Relaxed point defects in OBiCl (P4/nmm)

Each is one defect in a periodic cell, named by the atoms that it adds and removes. Nearby atoms may have rearranged, and its site needn't be the most stable one. Unless it was free, the lattice is the bulk crystal's, which may come from another functional.

Bi in place of one O atom (Bi17Cl16O15, charge -1), loosely relaxed in r2SCAN+rVV10:
48
Lattice="0 7.7735 -7.3765 7.7735 0 -7.3765 -7.7735 0 -7.3765" pbc="T T T"
Cl -0.984 6.674 -19.547
Cl 0.875 4.879 -17.327
Bi 2.89 6.819 -16.026
Bi -0.928 2.896 -15.914
Bi -0.999 6.808 -15.938
O 2.85 4.87 -14.845
O 4.809 6.788 -14.762
O -0.983 0.883 -14.654
O -0.964 4.868 -14.745
O 0.965 6.845 -14.745
O -2.715 6.796 -14.571
O 0.728 2.919 -14.49
Bi 4.844 4.808 -13.593
Bi -2.909 4.874 -13.508
Bi 0.98 4.858 -13.496
Bi 0.586 1.186 -13.022
Cl -4.867 2.889 -12.219
Cl 2.928 6.825 -12.212
Cl 2.924 2.994 -12.052
Cl -0.717 6.637 -12.063
Cl -4.85 6.726 -12.069
Cl -1.257 3.096 -12.026
Cl 0.852 4.608 -10.083
Cl -2.781 5.138 -10.065
Cl -2.868 0.98 -10.042
Cl 5.004 4.798 -9.957
Cl 1.003 0.96 -9.918
Cl 4.851 0.982 -9.923
Bi -4.657 3.228 -9.065
Bi 2.769 6.475 -9.042
Bi 2.968 2.893 -8.655
Bi -0.961 2.917 -8.64
Bi -0.956 6.805 -8.632
O 0.977 6.517 -7.657
O -2.893 3.155 -7.639
O 3 4.827 -7.459
O 2.921 0.975 -7.379
O 1.023 2.926 -7.4
O 4.887 2.867 -7.36
O -0.972 4.858 -7.375
Bi -4.907 0.994 -7.32
O -0.951 1.041 -7.311
Bi 0.996 4.891 -6.218
Bi 4.817 0.924 -6.112
Bi 1.003 1.011 -6.121
Bi -2.571 0.768 -5.717
Cl -0.937 3.018 -4.81
Cl 0.919 0.943 -2.68

Bi in place of one O atom (Bi17Cl16O15, charge -3), loosely relaxed in r2SCAN+rVV10:
48
Lattice="0 7.7735 -7.3765 7.7735 0 -7.3765 -7.7735 0 -7.3765" pbc="T T T"
Cl -0.989 6.693 -19.578
Cl 0.865 5.042 -17.316
Bi -0.871 2.918 -15.965
Bi -1.023 6.782 -15.999
Bi 2.913 6.833 -16.039
O -2.946 6.544 -14.962
O 3.047 4.822 -14.865
O -2.876 2.924 -14.792
O 1.035 6.792 -14.774
O 4.807 6.881 -14.767
O -0.962 0.936 -14.709
O -0.928 4.881 -14.745
O 0.773 2.942 -14.529
Bi -2.936 4.869 -13.596
Bi 1.016 4.869 -13.546
Bi 4.828 4.955 -13.424
Bi 0.709 1.119 -13.17
Cl -4.811 2.868 -12.234
Cl -5.068 6.745 -12.215
Cl -0.738 6.678 -12.202
Cl 2.885 6.842 -12.178
Cl 2.859 2.963 -12.003
Cl -1.214 3.058 -12.046
Cl -2.866 5.505 -10.341
Cl -2.825 0.725 -10.222
Cl 5.03 4.688 -10.083
Cl 0.725 4.656 -9.983
Cl 0.983 0.965 -9.943
Cl 4.836 1.062 -9.885
Bi -4.394 3.288 -9.244
Bi 2.867 6.47 -8.915
Bi 2.789 2.869 -8.656
Bi -1.438 2.907 -8.574
Bi -0.938 6.811 -8.648
Bi -4.756 1.084 -7.461
O 0.93 6.577 -7.52
O 2.916 1.007 -7.397
O 0.976 2.878 -7.351
O 2.875 4.752 -7.391
O -1.161 4.906 -7.442
O -1.031 0.831 -7.245
O -2.464 2.928 -6.613
Bi 4.84 1.005 -6.172
Bi 0.916 4.833 -6.203
Bi 0.962 0.988 -6.144
Bi -2.566 1.047 -5.586
Cl -0.524 2.912 -4.487
Cl 0.91 0.787 -2.624

Bi in place of one O atom (Bi17Cl16O15, charge +2, atomic moments summing to 0.8 μB), loosely relaxed in r2SCAN+rVV10:
48
Lattice="0 7.7735 -7.3765 7.7735 0 -7.3765 -7.7735 0 -7.3765" pbc="T T T"
Cl -1.058 6.767 -19.591
Cl 0.371 4.846 -17.558
Bi -4.848 6.523 -16.16
Bi -1.028 2.85 -15.923
Bi -1.056 6.819 -15.935
Bi 2.901 7.012 -15.927
O 2.895 4.895 -14.905
O 4.834 6.803 -14.75
O -0.986 0.907 -14.655
O -2.945 2.874 -14.683
O 0.873 2.85 -14.705
O -0.992 4.863 -14.72
O -6.751 6.786 -14.733
O -3.006 6.801 -14.722
O 0.967 6.808 -14.744
Bi 1.01 4.784 -13.56
Bi 4.757 4.794 -13.58
Bi -2.907 4.86 -13.513
Bi 0.817 0.941 -13.254
Cl -4.867 2.846 -12.171
Cl -0.927 2.844 -12.154
Cl 2.903 2.885 -12.127
Cl -4.894 6.69 -12.087
Cl 2.911 6.75 -12.137
Cl -0.952 6.813 -12.126
Cl -2.775 0.925 -10.052
Cl -2.436 4.805 -10.111
Cl 0.95 0.935 -9.95
Cl 4.834 0.918 -9.945
Cl 0.97 4.77 -9.944
Cl 4.816 4.802 -9.941
Bi -4.919 4.132 -9.813
Bi -0.958 2.812 -8.552
Bi 2.898 2.88 -8.591
Bi -0.936 6.807 -8.572
Bi -4.887 1.779 -8.134
O -1.014 4.808 -7.364
O 2.899 4.787 -7.357
O 2.908 0.987 -7.281
O -2.924 2.733 -7.295
O 0.967 2.856 -7.313
O -0.97 0.904 -7.231
Bi 0.919 4.861 -6.157
Bi 0.962 0.89 -6.032
Bi 4.889 0.906 -6.028
Bi -2.708 0.941 -5.803
Cl -1.071 2.792 -4.756
Cl 0.846 0.948 -2.608

Bi in place of one O atom (Bi17Cl16O15, charge +4, atomic moments summing to 0.8 μB), loosely relaxed in r2SCAN+rVV10:
48
Lattice="0 7.7735 -7.3765 7.7735 0 -7.3765 -7.7735 0 -7.3765" pbc="T T T"
Cl -0.973 6.247 -19.403
Cl 1.125 4.85 -17.457
Bi 2.996 6.821 -16.089
Bi -0.943 2.889 -16.021
Bi -0.983 6.771 -15.956
O 1.065 3.069 -14.949
O 2.985 4.905 -14.89
O -0.99 4.857 -14.785
O 1.005 6.818 -14.806
O 4.895 6.841 -14.769
O -2.952 6.884 -14.838
O -0.759 0.975 -14.671
Bi 4.828 4.78 -13.57
Bi 1.044 4.893 -13.599
Bi -2.955 4.958 -13.591
Cl 2.84 2.828 -12.278
Cl -4.924 6.899 -12.285
Cl -4.779 2.889 -12.213
Cl 2.991 6.825 -12.216
Cl -0.975 6.885 -12.193
Bi -0.355 0.973 -11.979
Cl -1.023 3.468 -12.005
Cl -2.687 0.957 -10.157
Cl 1.109 4.873 -10.085
Cl 4.9 0.968 -9.993
Cl 4.82 4.758 -10.042
Cl -2.972 4.971 -10.042
Cl 1.05 0.96 -9.86
Bi -4.8 3.236 -8.995
Bi 2.963 6.488 -9.022
Bi 3.004 2.889 -8.731
Bi -0.986 2.942 -8.579
Bi -0.951 6.832 -8.632
O 1.073 6.664 -7.57
O -2.951 2.832 -7.451
O 2.98 4.806 -7.544
O -0.923 0.969 -7.371
O 2.912 0.976 -7.424
O 1.003 2.893 -7.443
O 4.892 2.879 -7.412
O -0.983 4.857 -7.412
Bi -6.199 0.974 -6.859
Bi 4.675 0.986 -6.217
Bi 1.055 4.812 -6.241
Bi 0.993 0.968 -6.133
Bi -2.676 0.976 -6.004
Cl -0.975 2.829 -4.814
Cl 1.114 0.973 -2.533

Bi in place of one O atom (Bi17Cl16O15, charge -2, atomic moments summing to 0.8 μB), loosely relaxed in r2SCAN+rVV10:
48
Lattice="0 7.7735 -7.3765 7.7735 0 -7.3765 -7.7735 0 -7.3765" pbc="T T T"
Cl -0.951 6.706 -19.567
Cl 0.883 5.018 -17.313
Bi -1.031 6.766 -16.006
Bi 2.933 6.817 -16.016
Bi -0.87 2.906 -15.935
O 3.009 4.827 -14.855
O -2.944 6.578 -14.946
O 1.029 6.806 -14.757
O -0.947 0.926 -14.662
O -0.936 4.882 -14.736
O 4.804 6.87 -14.74
O 0.775 2.961 -14.493
Bi -2.929 4.885 -13.575
Bi 0.992 4.889 -13.523
Bi 4.855 4.918 -13.462
Bi 0.684 1.186 -13.091
Cl -4.859 2.858 -12.217
Cl -4.996 6.734 -12.154
Cl -0.818 6.719 -12.225
Cl 2.889 6.851 -12.173
Cl 2.92 2.956 -12.015
Cl -1.258 3.08 -12.045
Cl -2.802 0.775 -10.16
Cl -2.813 5.378 -10.19
Cl 0.755 4.647 -10.054
Cl 5.051 4.686 -10.06
Cl 0.952 0.995 -9.913
Cl 4.838 1.031 -9.899
Bi -4.539 3.247 -9.211
Bi 2.891 6.408 -8.949
Bi 2.881 2.86 -8.655
Bi -0.917 6.821 -8.631
Bi -1.134 2.895 -8.522
O 0.978 6.513 -7.588
Bi -4.871 1.03 -7.451
O 2.902 1.021 -7.373
O 0.892 2.888 -7.413
O 4.901 2.899 -7.403
O 2.905 4.713 -7.391
O -1.097 4.91 -7.408
O -1 0.884 -7.302
O -2.601 2.93 -6.894
Bi 0.961 4.869 -6.19
Bi 0.956 0.967 -6.126
Bi 4.846 0.992 -6.133
Bi -2.634 1.103 -5.685
Cl -0.661 2.995 -4.615
Cl 0.869 0.844 -2.684

Bi in place of one Cl atom (Bi17Cl15O16, charge +2), loosely relaxed in r2SCAN+rVV10:
48
Lattice="0 7.7735 -7.3765 7.7735 0 -7.3765 -7.7735 0 -7.3765" pbc="T T T"
Cl -0.896 6.878 -19.398
Cl 0.976 4.914 -17.327
Bi -1.017 2.958 -16.103
Bi -4.812 6.752 -16.104
Bi -0.976 6.793 -15.921
Bi 2.941 6.773 -15.886
O 0.973 3.027 -14.888
O -2.906 2.938 -14.722
O -0.997 4.847 -14.722
O 2.942 4.843 -14.694
O -4.829 4.865 -14.72
O -2.923 6.772 -14.722
O 0.972 6.802 -14.689
O 4.872 6.774 -14.695
Bi 0.973 0.969 -13.96
Bi -2.914 4.856 -13.485
Bi 0.965 4.861 -13.5
Bi 4.86 4.857 -13.456
Cl -4.862 2.91 -12.125
Cl -0.968 6.801 -12.124
Cl 2.912 6.802 -12.135
Cl -0.903 2.843 -11.989
Cl 2.836 2.836 -12.022
Cl -4.922 6.864 -11.998
Bi 0.97 0.971 -10.957
Cl 4.803 0.965 -9.95
Cl -2.915 4.856 -9.961
Cl -2.859 0.971 -9.948
Cl 0.969 4.797 -9.948
Cl 4.86 4.855 -9.929
Bi -4.817 2.953 -8.72
Bi -1.011 6.759 -8.719
Bi -0.998 2.94 -8.511
Bi 2.921 2.919 -8.546
O -4.741 0.968 -7.512
O 6.688 0.97 -7.51
O 0.973 6.683 -7.513
O -0.968 0.969 -7.313
O 2.912 0.97 -7.313
O -2.929 2.939 -7.317
O 0.972 2.91 -7.313
O -0.998 4.87 -7.317
Bi -2.908 0.962 -6.122
Bi 4.854 0.975 -6.122
Bi 0.98 4.852 -6.122
Bi 0.971 0.969 -5.998
Cl -0.968 2.911 -4.758
Cl 0.973 0.968 -2.556

Bi in place of one Cl atom (Bi17Cl15O16, charge +4), relaxed in r2SCAN+rVV10:
48
Lattice="0 7.7735 -7.3765 7.7735 0 -7.3765 -7.7735 0 -7.3765" pbc="T T T"
Cl -0.833 6.938 -19.366
Cl 0.977 4.867 -17.308
Bi -1.02 2.962 -16.143
Bi -4.809 6.753 -16.145
Bi 2.974 6.74 -15.877
Bi -1.02 6.752 -15.902
O 0.967 2.963 -14.866
O -2.903 2.937 -14.719
O -0.995 4.845 -14.718
O 2.937 4.837 -14.687
O -4.835 4.87 -14.718
O -2.928 6.775 -14.718
O 0.972 6.809 -14.707
O 4.878 6.778 -14.689
Bi 0.97 0.97 -14.05
Bi -2.914 4.856 -13.478
Bi 0.961 4.911 -13.479
Bi 4.861 4.855 -13.458
Cl -4.859 2.914 -12.13
Cl -0.971 6.8 -12.128
Cl 2.915 6.8 -12.137
Cl 2.774 2.773 -11.989
Cl -0.846 2.79 -11.922
Cl -4.976 6.918 -11.925
Bi 0.975 0.964 -11.147
Cl -2.915 4.856 -9.976
Cl -2.908 0.972 -9.931
Cl 4.849 0.966 -9.932
Cl 0.971 4.847 -9.932
Cl 4.857 4.854 -9.939
Bi -4.808 2.961 -8.751
Bi -1.019 6.75 -8.751
Bi -1.03 2.969 -8.503
Bi 2.964 2.962 -8.525
O -4.808 0.964 -7.488
O 6.752 0.976 -7.491
O 0.978 6.75 -7.49
O -0.96 0.968 -7.33
O 2.907 0.97 -7.331
O -2.933 2.932 -7.312
O 0.973 2.901 -7.332
O -0.99 4.873 -7.314
Bi -2.859 0.958 -6.103
Bi 4.806 0.98 -6.103
Bi 0.983 4.8 -6.104
Bi 0.972 0.968 -6.013
Cl -0.97 2.911 -4.759
Cl 0.972 0.969 -2.542

Bi in place of one Cl atom (Bi17Cl15O16, charge -2), relaxed in r2SCAN+rVV10:
48
Lattice="0 7.7735 -7.3765 7.7735 0 -7.3765 -7.7735 0 -7.3765" pbc="T T T"
Cl -1.035 6.741 -19.547
Cl 0.97 4.854 -17.346
Bi -0.885 6.889 -16.119
Bi 2.836 6.871 -16.107
Bi -1.004 2.941 -15.977
Bi -4.832 6.769 -15.977
O 0.965 2.927 -14.76
O -2.873 2.893 -14.716
O -0.958 4.81 -14.717
O 2.89 4.813 -14.739
O -4.878 4.901 -14.714
O -2.962 6.815 -14.717
O 0.969 6.788 -14.729
O 4.894 6.819 -14.741
Bi 0.967 0.966 -13.547
Bi -2.918 4.855 -13.536
Bi 0.966 4.857 -13.517
Bi 4.854 4.854 -13.542
Cl -4.879 2.897 -12.152
Cl -1.022 2.957 -12.179
Cl 2.969 2.969 -12.169
Cl -4.816 6.752 -12.18
Cl -0.96 6.814 -12.152
Cl 2.901 6.807 -12.163
Bi 0.971 0.969 -10.321
Cl -2.919 0.97 -9.969
Cl 4.853 0.965 -9.969
Cl -2.92 4.853 -9.952
Cl 0.965 4.854 -9.969
Cl 4.856 4.855 -10.002
Bi -0.906 2.837 -8.73
Bi 2.817 2.818 -8.745
Bi -4.845 2.929 -8.608
Bi -0.996 6.778 -8.611
O -4.846 0.965 -7.383
O -0.984 0.97 -7.352
O 2.919 0.966 -7.352
O 6.782 0.969 -7.385
O -2.96 2.89 -7.363
O 0.964 2.921 -7.354
O -0.957 4.896 -7.364
O 0.97 6.779 -7.386
Bi -2.916 0.966 -6.14
Bi 0.967 0.968 -6.1
Bi 4.851 0.968 -6.14
Bi 0.968 4.851 -6.141
Cl -0.967 2.902 -4.787
Cl 0.968 0.967 -2.582

Bi in place of one Cl atom (Bi17Cl15O16, charge -4), relaxed in r2SCAN+rVV10:
48
Lattice="0 7.7735 -7.3765 7.7735 0 -7.3765 -7.7735 0 -7.3765" pbc="T T T"
Cl -1.026 6.743 -19.551
Cl 0.972 4.835 -17.351
Bi -0.893 6.88 -16.1
Bi 2.829 6.879 -16.095
Bi -1.001 2.936 -15.967
Bi -4.837 6.774 -15.968
O 0.971 2.925 -14.757
O -2.863 2.891 -14.716
O -0.957 4.801 -14.718
O 2.908 4.8 -14.734
O -4.881 4.911 -14.717
O 0.974 6.723 -14.735
O -2.973 6.818 -14.719
O 4.907 6.802 -14.734
Bi 0.967 0.967 -13.547
Bi 0.961 4.848 -13.512
Bi -2.919 4.854 -13.548
Bi 4.854 4.854 -13.544
Cl -4.867 2.908 -12.162
Cl -1.017 2.952 -12.181
Cl 2.966 2.961 -12.172
Cl -4.823 6.758 -12.182
Cl -0.972 6.801 -12.163
Cl 2.915 6.792 -12.162
Bi 0.967 0.97 -10.295
Cl -2.938 0.974 -9.974
Cl 4.873 0.964 -9.974
Cl 0.961 4.873 -9.974
Cl 4.856 4.855 -9.999
Cl -2.919 4.853 -9.945
Bi -0.899 2.831 -8.718
Bi 2.825 2.826 -8.726
Bi -4.838 2.937 -8.597
Bi -1.003 6.771 -8.598
O -4.847 0.971 -7.382
O -1.05 0.976 -7.36
O 2.985 0.961 -7.359
O 6.784 0.963 -7.383
O -2.971 2.906 -7.359
O 0.958 2.985 -7.36
O -0.974 4.907 -7.359
O 0.963 6.781 -7.385
Bi 0.968 0.967 -6.194
Bi -2.924 0.961 -6.136
Bi 4.86 0.973 -6.134
Bi 0.973 4.86 -6.137
Cl -0.982 2.916 -4.787
Cl 0.967 0.966 -2.578

Bi in place of one Cl atom (Bi17Cl15O16, charge +3, atomic moments summing to 0.7 μB), relaxed in r2SCAN+rVV10:
48
Lattice="0 7.7735 -7.3765 7.7735 0 -7.3765 -7.7735 0 -7.3765" pbc="T T T"
Cl -0.842 6.932 -19.379
Cl 0.975 4.894 -17.32
Bi -1.012 2.954 -16.13
Bi -4.817 6.759 -16.13
Bi 2.966 6.75 -15.876
Bi -1.007 6.763 -15.903
O 0.969 2.993 -14.889
O -2.902 2.941 -14.719
O -0.999 4.843 -14.718
O 2.941 4.837 -14.687
O -4.83 4.869 -14.718
O -2.928 6.771 -14.718
O 0.972 6.803 -14.7
O 4.879 6.775 -14.689
Bi 0.972 0.97 -13.988
Bi -2.915 4.856 -13.475
Bi 0.963 4.879 -13.493
Bi 4.861 4.856 -13.453
Cl -4.858 2.914 -12.129
Cl -0.971 6.799 -12.129
Cl 2.916 6.799 -12.14
Cl 2.784 2.782 -12.003
Cl -0.857 2.797 -11.944
Cl -4.966 6.908 -11.949
Bi 0.974 0.967 -11.011
Cl -2.915 4.855 -9.97
Cl -2.88 0.971 -9.943
Cl 4.823 0.966 -9.945
Cl 0.97 4.819 -9.943
Cl 4.859 4.856 -9.937
Bi -4.819 2.951 -8.741
Bi -1.009 6.761 -8.743
Bi 2.951 2.948 -8.528
Bi -1.021 2.962 -8.501
O -4.777 0.966 -7.511
O 6.722 0.973 -7.512
O 0.975 6.719 -7.512
O -0.966 0.969 -7.323
O 2.911 0.969 -7.324
O -2.934 2.937 -7.312
O 0.972 2.908 -7.324
O -0.995 4.875 -7.313
Bi -2.891 0.96 -6.117
Bi 4.836 0.979 -6.118
Bi 0.983 4.833 -6.118
Bi 0.972 0.969 -6.008
Cl -0.972 2.914 -4.763
Cl 0.972 0.969 -2.564

Bi in place of one Cl atom (Bi17Cl15O16, charge +1, atomic moments summing to 0.7 μB), loosely relaxed in r2SCAN+rVV10:
48
Lattice="0 7.7735 -7.3765 7.7735 0 -7.3765 -7.7735 0 -7.3765" pbc="T T T"
Cl -1.01 6.771 -19.574
Cl 0.949 4.904 -17.338
Bi -1.013 2.956 -16.061
Bi -4.814 6.754 -16.066
Bi -0.96 6.813 -15.956
Bi 2.952 6.761 -15.905
O 0.975 2.986 -14.846
O -2.894 2.928 -14.707
O -0.988 4.834 -14.706
O -4.838 4.876 -14.707
O 2.924 4.859 -14.732
O -2.933 6.781 -14.709
O 0.974 6.802 -14.703
O 4.855 6.792 -14.733
Bi 0.98 0.962 -13.807
Bi -2.919 4.86 -13.478
Bi 0.978 4.853 -13.493
Bi 4.861 4.855 -13.424
Cl 2.947 2.95 -12.197
Cl 2.913 6.801 -12.156
Cl -4.869 2.9 -12.128
Cl -0.958 6.81 -12.128
Cl -0.857 2.796 -11.971
Cl -4.936 6.879 -12.025
Bi 0.949 0.993 -10.741
Cl -2.874 0.946 -9.956
Cl 4.81 0.992 -9.961
Cl 0.996 4.816 -9.957
Cl -2.918 4.858 -9.976
Cl 4.86 4.855 -9.932
Bi -4.832 2.937 -8.694
Bi -0.994 6.773 -8.694
Bi 2.899 2.904 -8.58
Bi -1.001 2.944 -8.522
O -4.778 0.97 -7.475
O 6.728 0.966 -7.469
O 0.972 6.72 -7.475
O -2.918 2.921 -7.351
O -0.971 0.971 -7.32
O 2.912 0.967 -7.328
O 0.971 2.914 -7.32
O -0.98 4.86 -7.349
Bi -2.921 0.972 -6.108
Bi 4.86 0.964 -6.115
Bi 0.971 4.864 -6.109
Bi 0.973 0.969 -6.029
Cl -0.971 2.913 -4.777
Cl 0.974 0.967 -2.573

Bi in place of one Cl atom (Bi17Cl15O16, charge +5, atomic moments summing to 0.8 μB), loosely relaxed in r2SCAN+rVV10:
48
Lattice="0 7.7735 -7.3765 7.7735 0 -7.3765 -7.7735 0 -7.3765" pbc="T T T"
Cl -0.815 6.952 -19.373
Cl 0.985 4.881 -17.299
Bi -1.011 2.954 -16.148
Bi -4.819 6.761 -16.147
Bi -1.036 6.734 -15.916
Bi 2.994 6.72 -15.86
O 0.966 2.964 -14.859
O -2.902 2.935 -14.715
O -0.993 4.845 -14.715
O 2.939 4.836 -14.675
O -4.837 4.869 -14.716
O -2.927 6.778 -14.716
O 0.985 6.826 -14.717
O 4.88 6.776 -14.677
Bi 0.971 0.969 -14.059
Bi -2.916 4.857 -13.484
Bi 0.965 4.899 -13.469
Bi 4.861 4.856 -13.441
Cl -4.894 2.877 -12.141
Cl -0.935 6.835 -12.141
Cl 2.872 6.843 -12.132
Cl 2.765 2.757 -11.993
Cl -0.839 2.78 -11.933
Cl -4.986 6.927 -11.937
Bi 0.976 0.963 -11.155
Cl -2.914 4.854 -9.971
Cl -2.894 0.982 -9.923
Cl 4.835 0.958 -9.923
Cl 0.959 4.831 -9.924
Cl 4.856 4.853 -9.947
Bi -4.817 2.955 -8.751
Bi -1.012 6.757 -8.754
Bi -1.051 2.991 -8.485
Bi 2.981 2.978 -8.538
O -4.807 0.965 -7.482
O 6.75 0.975 -7.485
O 0.976 6.748 -7.484
O -0.944 0.983 -7.341
O 2.891 0.956 -7.341
O -2.934 2.935 -7.3
O 0.958 2.885 -7.343
O -0.993 4.874 -7.302
Bi -2.872 0.961 -6.094
Bi 0.974 0.968 -6.071
Bi 4.819 0.977 -6.094
Bi 0.98 4.813 -6.095
Cl -0.929 2.871 -4.756
Cl 0.972 0.97 -2.533

Bi in place of one Cl atom (Bi17Cl15O16, charge -1, atomic moments summing to 0.8 μB), loosely relaxed in r2SCAN+rVV10:
48
Lattice="0 7.7735 -7.3765 7.7735 0 -7.3765 -7.7735 0 -7.3765" pbc="T T T"
Cl -1.005 6.771 -19.521
Cl 0.983 4.865 -17.351
Bi 2.823 6.883 -16.1
Bi -0.979 2.913 -16.012
Bi -4.859 6.794 -16.012
Bi -0.959 6.812 -15.998
O 0.961 2.94 -14.781
O -0.97 4.841 -14.757
O -2.93 6.803 -14.757
O 2.9 4.814 -14.732
O 0.961 6.789 -14.717
O 4.891 6.81 -14.733
Bi 0.968 0.967 -13.571
Bi -2.919 4.853 -13.506
Bi 0.991 4.852 -13.508
Bi 4.855 4.855 -13.538
Cl -4.86 2.915 -12.162
Cl -1.042 2.977 -12.23
Cl -4.795 6.733 -12.232
Cl -0.978 6.796 -12.161
Cl 2.905 6.803 -12.152
Cl 2.937 2.937 -12.143
Bi 0.97 0.965 -10.344
Cl -2.906 0.982 -9.974
Cl 4.841 0.954 -9.975
Cl 0.953 4.844 -9.974
Cl -2.92 4.854 -9.959
Cl 4.854 4.854 -9.96
Bi -0.891 2.828 -8.722
Bi -4.834 2.939 -8.625
Bi 2.891 2.892 -8.623
Bi -1.006 6.77 -8.625
O -4.832 0.96 -7.404
O 6.769 0.974 -7.403
O -2.958 2.9 -7.355
O 4.866 2.904 -7.38
O -0.967 4.896 -7.355
O 2.906 4.868 -7.378
O 0.974 6.767 -7.405
O -0.981 0.961 -7.342
O 2.916 0.975 -7.34
O 0.974 2.921 -7.341
Bi 4.856 0.945 -6.132
Bi -2.92 0.991 -6.133
Bi 0.967 0.967 -6.086
Bi 0.944 4.858 -6.131
Cl -0.971 2.906 -4.776
Cl 0.968 0.967 -2.584

One O vacancy (Bi36Cl36O35, charge +2), relaxed in r2SCAN+rVV10:
107
Lattice="0 11.6603 -7.3765 11.6603 0 -7.3765 -11.6603 0 -7.3765" pbc="T T T"
Cl 2.915 10.737 -19.601
Cl -0.943 10.731 -19.526
Cl -2.92 8.759 -17.33
Cl 0.966 8.752 -17.346
Bi -0.973 6.81 -16.005
Bi 2.915 6.892 -16.026
Bi -4.863 10.712 -15.993
Bi -0.968 10.683 -16.013
Bi 2.915 10.7 -16.016
Bi 6.799 10.684 -16.012
O 1.053 2.833 -14.753
O -0.947 4.834 -14.753
O -4.853 4.864 -14.753
O 2.916 4.895 -14.809
O -2.915 6.802 -14.753
O 0.975 6.808 -14.763
O 4.855 6.809 -14.762
O -0.976 8.74 -14.753
O 6.807 8.741 -14.753
O -4.883 8.77 -14.754
O 2.915 8.76 -14.751
O 0.972 10.689 -14.753
O 4.858 10.689 -14.753
O -10.607 10.77 -14.753
O -6.883 10.769 -14.753
O -1.008 0.972 -14.698
O -2.922 2.911 -14.743
O -2.908 10.692 -14.744
O 8.738 10.692 -14.743
Bi -6.796 4.855 -13.493
Bi -2.922 4.86 -13.501
Bi 0.995 4.854 -13.514
Bi 4.836 4.855 -13.513
Bi -10.666 8.748 -13.513
Bi -6.824 8.749 -13.513
Bi -2.908 8.744 -13.502
Bi 0.967 8.748 -13.494
Bi 4.864 8.749 -13.494
Bi 8.738 8.744 -13.501
Bi 0.76 0.971 -13.347
Cl -4.865 2.921 -12.16
Cl -0.942 2.873 -12.15
Cl 2.915 2.866 -12.224
Cl -8.745 6.826 -12.188
Cl -4.871 6.806 -12.176
Cl -0.958 6.797 -12.176
Cl 2.915 6.777 -12.189
Cl 6.788 6.797 -12.176
Cl 10.702 6.806 -12.176
Cl -4.887 10.73 -12.15
Cl -0.965 10.682 -12.16
Cl 2.915 10.691 -12.162
Cl 6.795 10.682 -12.161
Cl 6.773 2.873 -12.15
Cl 0.975 0.972 -9.968
Cl 4.855 0.972 -9.968
Cl -10.646 4.829 -9.979
Cl -6.843 4.829 -9.98
Cl -2.919 4.845 -9.954
Cl 8.75 4.845 -9.954
Cl 0.966 4.852 -9.969
Cl 4.864 4.852 -9.969
Cl -6.796 8.752 -9.969
Cl -2.91 8.759 -9.954
Cl 1.014 8.774 -9.98
Cl 4.816 8.774 -9.98
Cl -6.851 0.972 -9.905
Cl -2.939 0.972 -9.941
Bi -8.745 3.127 -8.782
Bi 2.914 10.476 -8.782
Bi -4.862 2.893 -8.616
Bi -0.969 2.92 -8.636
Bi 2.915 2.904 -8.639
Bi 6.799 2.92 -8.635
Bi 10.692 2.893 -8.616
Bi 2.915 6.712 -8.65
Bi -4.857 6.81 -8.629
Bi -0.973 6.794 -8.629
Bi 6.803 6.795 -8.629
Bi -0.968 10.711 -8.616
O -0.956 0.971 -7.379
O 2.915 0.972 -7.377
O 6.787 0.972 -7.378
O -6.883 2.833 -7.376
O -2.908 2.911 -7.367
O 0.972 2.914 -7.376
O 4.858 2.914 -7.376
O -4.882 4.834 -7.377
O 2.915 4.844 -7.374
O -0.977 4.863 -7.377
O -2.915 6.802 -7.376
O 0.975 6.794 -7.386
O 4.855 6.795 -7.386
O 2.915 8.708 -7.432
O -0.947 8.769 -7.377
O -4.822 0.972 -7.321
Bi -2.825 0.97 -6.103
Bi 0.984 0.971 -6.114
Bi 4.847 0.971 -6.114
Bi 8.656 0.972 -6.103
Bi -2.908 4.859 -6.124
Bi 0.966 4.855 -6.117
Bi -6.59 0.973 -5.971
Cl -0.965 2.921 -4.784
Cl 2.915 2.912 -4.785
Cl -2.89 0.971 -2.565
Cl 1.021 0.972 -2.528
